Relaxed surfaces of Y3Ni8Ge8 (P4/mmm)

Miller indices refer to the conventional cell with roughly a = 4.1 Å, c = 17.5 Å. A slab's termination, or an adsorbate's site, needn't be the most stable one. Unless it was free, the lattice is the bulk crystal's, which may come from another functional.

A (001) slab (8 Ge, 8 Ni and 3 Y atoms), relaxed in r2SCAN with the first 9 atoms held:
19
Lattice="4.0507 0 0 0 4.0507 0 0 0 32.8845" pbc="T T F"
Ge 0 0 12.859
Ni 2.025 0 14.007
Ni 0 2.025 14.007
Ge 2.025 2.025 15.184
Y 0 0 16.442
Ge 2.025 2.025 17.701
Ni 2.025 0 18.877
Ni 0 2.025 18.877
Ge 0 0 20.026
Ge 2.025 2.025 8.087
Ni 2.025 0 9.182
Ni 0 2.025 9.182
Ge 0 0 10.324
Y 2.025 2.025 11.652
Y 2.025 2.025 21.39
Ge 0 0 22.485
Ni 2.025 0 23.789
Ni 0 2.025 23.789
Ge 0 0 25.064

A (001) slab (8 Ge, 8 Ni and 3 Y atoms), relaxed in r2SCAN with the first 8 atoms held:
19
Lattice="4.0507 0 0 0 4.0507 0 0 0 31.5719" pbc="T T F"
Ge 2.025 2.025 12.492
Ni 2.025 0 13.669
Ni 0 2.025 13.669
Ge 0 0 14.817
Y 2.025 2.025 16.13
Ge 0 0 17.299
Ni 2.025 0 18.641
Ni 0 2.025 18.641
Ge 0 0 7.729
Ni 2.025 0 8.826
Ni 0 2.025 8.826
Ge 2.025 2.025 9.972
Y 0 0 11.306
Ge 0 0 20.049
Ge 2.025 2.025 19.987
Ni 2.025 0 21.383
Ni 0 2.025 21.383
Ge 0 0 22.927
Y 2.025 2.025 23.45

A (107) slab (40 Ge, 40 Ni and 15 Y atoms), relaxed in r2SCAN with the first 38 atoms held:
95
Lattice="4.0507 0 0 0 33.365 0 0 0 26.8671" pbc="T T F"
Ge 0 11.156 11.698
Y 2.025 13.569 11.746
Ge 0 15.907 11.672
Ni 0 18.335 11.745
Ni 0 8.83 11.789
Ge 0 20.786 11.854
Ni 0 32.743 11.92
Ni 0 23.237 11.963
Ge 0 25.666 12.036
Y 2.025 28.003 11.963
Ge 0 30.416 12.011
Ni 2.025 16.614 12.812
Ge 2.025 -0.002 12.92
Y 0 2.383 12.922
Ge 2.025 4.767 12.924
Ni 2.025 7.108 12.856
Ge 2.025 19.065 12.922
Ni 2.025 21.516 13.031
Ni 2.025 31.022 12.987
Ge 0 7.714 13.832
Ge 0 12.464 13.807
Ni 0 5.387 13.924
Y 2.025 10.127 13.88
Ni 0 14.893 13.88
Ge 0 17.344 13.989
Ni 0 19.795 14.098
Y 2.025 24.561 14.098
Ge 0 26.974 14.146
Ni 0 29.301 14.055
Ge 0 22.223 14.171
Ni 2.025 13.172 14.947
Ni 2.025 3.666 14.991
Ge 2.025 1.325 15.059
Ge 2.025 15.623 15.057
Ni 2.025 27.579 15.122
Ge 2.025 29.921 15.055
Y 0 32.305 15.057
Ni 2.025 18.074 15.166
Ni 0 6.213 8.066
Ge 0 3.932 8.163
Ge 2.025 7.208 8.298
Ge 2.025 25.951 8.614
Ni 2.025 4.868 8.758
Ge 2.025 11.62 8.771
Y 0 9.381 8.885
Ni 2.025 13.908 9.026
Ge 0 24.235 9.226
Ge 0 14.876 9.327
Ni 2.025 28.151 9.293
Ge 0 19.412 9.464
Ni 0 12.437 9.634
Ge 0 29.151 9.602
Ge 0 0.246 9.722
Y 2.025 17.187 9.809
Ni 0 21.849 9.791
Ni 0 26.678 9.907
Ni 0 2.531 9.979
Y 2.025 31.41 9.988
Ni 2.025 20.226 10.638
Ge 2.025 3.408 10.687
Ge 2.025 22.717 10.716
Ni 2.025 0.989 10.775
Y 0 5.843 10.827
Ge 2.025 8.166 10.756
Ni 2.025 10.484 10.847
Ni 2.025 25.089 10.896
Y 2.025 6.639 15.896
Ge 0 9.07 15.949
Ni 0 11.418 15.903
Ni 0 1.949 16.032
Ge 0 4.311 16.019
Y 2.025 21.06 16.032
Ge 0 13.901 16.144
Ni 0 16.321 16.159
Ni 0 25.847 16.258
Ge 0 18.852 16.467
Ge 0 23.356 16.515
Ni 2.025 24.349 16.82
Y 0 28.859 17.036
Ni 2.025 0.265 17.197
Ni 2.025 9.365 17.23
Ge 2.025 11.77 17.257
Ge 2.025 26.617 17.257
Ni 2.025 14.265 17.404
Ge 2.025 31.146 17.423
Ni 0 32.142 17.782
Y 2.025 3.324 17.996
Ni 0 7.95 17.955
Y 2.025 17.185 17.965
Ni 0 12.674 18.127
Ge 0 1.055 18.197
Ge 0 5.594 18.409
Ni 2.025 6.752 18.483
Ge 0 15.112 18.543
Ge 0 10.244 18.583

A (117) slab (48 Ge, 48 Ni and 18 Y atoms), relaxed in r2SCAN with the first 53 atoms held:
114
Lattice="5.7286 0 0 2.8643 26.6687 0 0 0 26.7947" pbc="T T F"
Ge 2.864 11.804 11.29
Ni 4.296 17.556 11.332
Ni 7.161 17.556 11.332
Ge 5.729 4.305 11.427
Ge 2.864 8.117 11.431
Ni 1.432 9.97 11.371
Ni 4.296 9.97 11.371
Ge 2.864 19.545 11.429
Ge 5.729 19.545 11.429
Ni 1.432 2.452 11.487
Ni 4.296 2.452 11.487
Ni 4.296 21.535 11.526
Ni 7.161 21.535 11.526
Ge 5.729 0.618 11.568
Ge 5.729 23.497 11.59
Y 5.729 12.67 12.277
Y 2.864 5.134 12.373
Y 2.864 24.268 12.469
Ge 5.729 9.651 13.179
Ge 2.864 13.441 13.156
Ni 4.296 15.402 13.221
Ni 7.161 15.402 13.221
Ge 2.864 2.151 13.316
Ge 5.729 5.964 13.319
Ni 1.432 7.817 13.26
Ni 4.296 7.817 13.26
Ge 2.864 17.392 13.318
Ge 5.729 17.392 13.318
Ni 1.432 0.299 13.376
Ni 4.296 0.299 13.376
Ni 4.296 19.382 13.414
Ni 7.161 19.382 13.414
Ge 2.864 21.343 13.479
Ge 5.729 25.133 13.456
Y 2.864 10.516 14.166
Y 5.729 2.981 14.262
Y 5.729 22.114 14.358
Ge 5.729 11.287 15.045
Ni 1.432 5.663 15.148
Ni 4.296 5.663 15.148
Ge 2.864 7.497 15.068
Ni 1.432 13.249 15.11
Ni 4.296 13.249 15.11
Ge 0 -0.002 15.204
Ge 2.864 3.811 15.208
Ge 2.864 15.239 15.206
Ge 5.729 15.239 15.206
Ni 4.296 17.228 15.303
Ni 7.161 17.228 15.303
Ge 2.864 22.98 15.345
Ni 4.296 24.814 15.264
Ni 7.161 24.814 15.264
Ge 5.729 19.19 15.368
Ge 5.729 8.615 7.546
Ge 5.729 4.829 7.947
Ni 1.257 6.738 7.983
Ni 4.471 6.738 7.983
Y 2.864 9.464 8.738
Y 5.729 17.203 8.851
Y 5.729 1.979 8.968
Ge 5.729 14.105 9.181
Ge 2.864 17.764 9.23
Ge 5.729 21.765 9.237
Ge 5.729 10.22 9.483
Ge 2.864 21.74 9.496
Ge 2.864 25.606 9.523
Ge 2.864 2.511 9.565
Ge 2.864 6.426 9.561
Ni 4.308 19.756 9.557
Ni 7.149 19.756 9.557
Ni 1.548 4.485 9.663
Ni 4.181 4.485 9.663
Ni 4.482 12.184 9.708
Ni 6.975 12.184 9.708
Ni 4.173 23.645 9.856
Ni 7.285 23.645 9.856
Y 2.864 14.859 10.434
Y 5.729 7.294 10.535
Y 5.729 26.406 10.657
Ge 5.729 15.551 11.272
Y 5.729 8.401 16.011
Y 2.864 0.827 16.115
Y 2.864 19.94 16.195
Ge 2.864 9.205 16.938
Ni 1.44 11.117 16.911
Ni 4.289 11.117 16.911
Ni 4.484 22.604 16.923
Ni 6.973 22.604 16.923
Ni 1.357 3.61 16.986
Ni 4.371 3.61 16.986
Ge 5.729 1.704 17.087
Ge 5.729 5.526 17.053
Ge 5.729 13.105 17.086
Ge 2.864 13.034 17.163
Ni 4.288 15.057 17.156
Ni 7.169 15.057 17.156
Ge 5.729 24.566 17.151
Ge 2.864 17.083 17.365
Ge 5.729 20.68 17.435
Y 2.864 6.286 17.898
Y 5.729 17.592 17.905
Y 2.864 25.309 17.89
Ni 1.601 1.372 18.666
Ni 4.128 1.372 18.666
Ge 2.864 3.278 18.723
Ni 1.37 9.077 18.694
Ni 4.359 9.077 18.694
Ge 5.729 7.205 18.914
Ge 5.729 10.922 18.987
Ni 4.366 12.861 18.971
Ni 7.092 12.861 18.971
Ge 5.729 26.162 19.087
Ge 5.729 14.875 19.203
Ge 2.864 10.937 19.404

A (103) slab (32 Ge, 32 Ni and 12 Y atoms), relaxed in r2SCAN with the first 33 atoms held:
76
Lattice="4.0507 0 0 0 21.375 0 0 0 29.4643" pbc="T T F"
Y 2.025 0.574 11.984
Ge 0 11.518 12.161
Ni 2.025 18.772 12.251
Ge 0 4.93 12.532
Ni 2.025 12.463 12.814
Ge 0 19.717 12.904
Y 2.025 9.287 13.081
Ge 2.025 16.653 13.248
Ni 2.025 6.069 13.32
Ni 0 2.64 13.412
Ni 0 17.621 13.917
Ge 0 7.173 14.083
Ge 2.025 3.779 14.199
Y 0 14.466 14.199
Ge 0 0.384 14.315
Ni 0 11.312 14.481
Ni 0 4.918 14.986
Ni 2.025 1.488 15.078
Ge 2.025 12.279 15.149
Y 2.025 19.646 15.316
Ge 0 9.215 15.494
Ni 2.025 16.469 15.583
Ge 0 2.627 15.865
Ni 2.025 10.16 16.147
Ge 0 17.414 16.236
Y 2.025 6.984 16.414
Ge 2.025 14.35 16.58
Ni 0 0.337 16.744
Ni 2.025 3.766 16.652
Ni 0 15.318 17.249
Ge 0 4.87 17.415
Ge 2.025 1.476 17.531
Y 0 12.163 17.531
Ge 0 4.878 7.775
Ni 2.025 5.988 8.564
Y 2.025 3.032 8.794
Ge 0 7.32 8.848
Ge 0 13.852 8.805
Ge 0 0.706 9.317
Ni 2.025 21.059 9.395
Ni 2.025 14.531 9.601
Y 2.025 11.741 9.885
Ge 2.025 18.811 9.918
Ni 2.025 8.333 9.985
Ni 0 4.993 10.197
Ge 0 9.505 10.509
Ni 0 19.907 10.522
Ge 2.025 6.168 10.881
Y 0 16.755 10.856
Ge 0 2.668 10.981
Ni 0 13.646 11.169
Ni 0 7.28 11.633
Ni 2.025 3.799 11.772
Ge 2.025 14.592 11.869
Ge 0 19.449 17.681
Ni 0 9.05 17.81
Ni 0 2.633 18.288
Ge 2.025 10.044 18.488
Ni 2.025 20.554 18.478
Y 2.025 17.334 18.622
Ge 0 6.928 18.751
Ni 2.025 14.214 18.973
Ge 0 0.438 19.139
Ni 2.025 7.866 19.442
Ge 0 15.314 19.581
Y 2.025 4.667 19.756
Ni 0 19.634 20.005
Ni 2.025 1.462 20.092
Ni 0 13.076 20.12
Ge 2.025 12.039 20.175
Y 0 9.754 20.738
Ge 0 2.673 20.809
Ni 0 6.96 21.017
Ge 2.025 20.43 21.019
Ni 0 0.34 21.381
Ge 2.025 7.674 21.803
